Relaxed crystal structures

Tm2OS2 (P21/c), relaxed in r2SCAN+rVV10:
{"group": "P2_1/c", "cell": {"a": 8.101, "b": 6.737, "c": 6.728, "beta": 99.81}, "sites": [["Tm", "4e", 0.0748, 0.1463, 0.3242], ["Tm", "4e", 0.3612, 0.5533, 0.2506], ["O", "4e", 0.1162, 0.0869, 0.6501], ["S", "4e", 0.182, 0.6304, 0.5796], ["S", "4e", 0.424, 0.2219, 0.4693]]}

TmPS (Pnma), relaxed in r2SCAN+rVV10:
{"group": "Pnma", "cell": {"a": 5.252, "b": 5.228, "c": 16.423}, "sites": [["Tm", "4c", 0.9869, 0.25, 0.1459], ["Tm", "4c", 0.4848, 0.75, 0.1382], ["S", "4c", 0.9902, 0.25, 0.3153], ["S", "4c", 0.4861, 0.75, 0.311], ["P", "8d", 0.2114, 0.0344, 0.0025]]}

LaTmP2S2 (Pnma), relaxed in r2SCAN+rVV10:
{"group": "Pnma", "cell": {"a": 5.539, "b": 5.44, "c": 16.756}, "sites": [["Tm", "4c", 0.9944, 0.25, 0.1497], ["La", "4c", 0.4903, 0.75, 0.1365], ["S", "4c", 1.002, 0.25, 0.3139], ["S", "4c", 0.4906, 0.75, 0.3144], ["P", "8d", 0.1937, 0.0445, 0.0049]]}

Tm2ZrS5 (Pnma), relaxed in r2SCAN+rVV10:
{"group": "Pnma", "cell": {"a": 11.477, "b": 7.617, "c": 7.166}, "sites": [["Tm", "8d", 0.1797, 0.9969, 0.0181], ["Zr", "4c", 0.0054, 0.25, 0.5787], ["S", "8d", 0.4023, 0.0378, 0.1604], ["S", "4c", 0.1813, 0.25, 0.327], ["S", "4c", 0.502, 0.25, 0.5475], ["S", "4c", 0.2903, 0.25, 0.8052]]}

Tm2CS (R-3m), relaxed in r2SCAN+rVV10:
{"group": "R-3m", "cell": {"a": 3.627, "c": 18.603}, "sites": [["Tm", "6c", 0, 0, 0.2634], ["C", "3a", 0, 0, 0], ["S", "3b", 0, 0, 0.5]]}

Tm2MgCS2 (P-3m1), relaxed in r2SCAN+rVV10:
{"group": "P-3m1", "cell": {"a": 3.639, "c": 9.217}, "sites": [["C", "1a", 0, 0, 0], ["Tm", "2d", "1/3", "2/3", 0.1409], ["S", "2d", "2/3", "1/3", 0.3388], ["Mg", "1b", 0, 0, 0.5]]}

Tm8C3S6 (P-31m), relaxed in r2SCAN:
{"group": "P-31m", "cell": {"a": 6.378, "c": 9.411}, "sites": [["C", "1a", 0, 0, 0], ["C", "2c", "1/3", "2/3", 0], ["Tm", "6k", 0.3333, 0, 0.1378], ["S", "6k", 0.6622, 0, 0.3286], ["Tm", "2d", "1/3", "2/3", 0.5]]}

TmMgScCS2 (P3m1), relaxed in r2SCAN:
{"group": "P3m1", "cell": {"a": 3.583, "c": 9.106}, "sites": [["C", "1a", 0, 0, 0], ["Tm", "1b", "1/3", "2/3", 0.1425], ["S", "1c", "2/3", "1/3", 0.3459], ["Mg", "1a", 0, 0, 0.5112], ["S", "1b", "1/3", "2/3", 0.6775], ["Sc", "1c", "2/3", "1/3", 0.8662]]}

Tm4MgC2S2Br2 (P-3m1), relaxed in r2SCAN+rVV10:
{"group": "P-3m1", "cell": {"a": 3.653, "c": 18.839}, "sites": [["Mg", "1a", 0, 0, 0], ["S", "2d", "1/3", "2/3", 0.0787], ["Tm", "2d", "2/3", "1/3", 0.1753], ["C", "2c", 0, 0, 0.2442], ["Tm", "2d", "1/3", "2/3", 0.3129], ["Br", "2d", "2/3", "1/3", 0.4139]]}

LiTm2PS2 (P-3m1), relaxed in r2SCAN:
{"group": "P-3m1", "cell": {"a": 3.887, "c": 9.363}, "sites": [["P", "1a", 0, 0, 0], ["Tm", "2d", "1/3", "2/3", 0.1757], ["S", "2d", "2/3", "1/3", 0.3343], ["Li", "1b", 0, 0, 0.5]]}

Tm7P3S6 (P-31m), relaxed in r2SCAN:
{"group": "P-31m", "cell": {"a": 6.768, "c": 9.468}, "sites": [["P", "1a", 0, 0, 0], ["P", "2c", "1/3", "2/3", 0], ["Tm", "6k", 0.3355, 0, 0.1732], ["S", "6k", 0.6786, 0, 0.3287], ["Tm", "1b", 0, 0, 0.5]]}

Tm7P3S6 (P-31m), relaxed in r2SCAN+rVV10:
{"group": "P-31m", "cell": {"a": 6.738, "c": 9.412}, "sites": [["P", "1a", 0, 0, 0], ["P", "2c", "1/3", "2/3", 0], ["Tm", "6k", 0.3355, 0, 0.1739], ["S", "6k", 0.6769, 0, 0.3305], ["Tm", "1b", 0, 0, 0.5]]}

Tm6YP3S6 (P-31m), relaxed in r2SCAN:
{"group": "P-31m", "cell": {"a": 6.773, "c": 9.577}, "sites": [["P", "1a", 0, 0, 0], ["P", "2c", "1/3", "2/3", 0], ["Tm", "6k", 0.3353, 0, 0.1711], ["S", "6k", 0.6771, 0, 0.3247], ["Y", "1b", 0, 0, 0.5]]}

Tm4Y3P3S6 (P31m), relaxed in r2SCAN+rVV10:
{"group": "P31m", "cell": {"a": 6.806, "c": 9.445}, "sites": [["P", "1a", 0, 0, 0], ["P", "2b", "1/3", "2/3", -0.0006], ["Y", "3c", 0.3359, 0, 0.1773], ["Tm", "3c", 0.6641, 0, 0.8275], ["S", "3c", 0.6784, 0, 0.3376], ["S", "3c", 0.3216, 0, 0.6736], ["Tm", "1a", 0, 0, 0.5045]]}
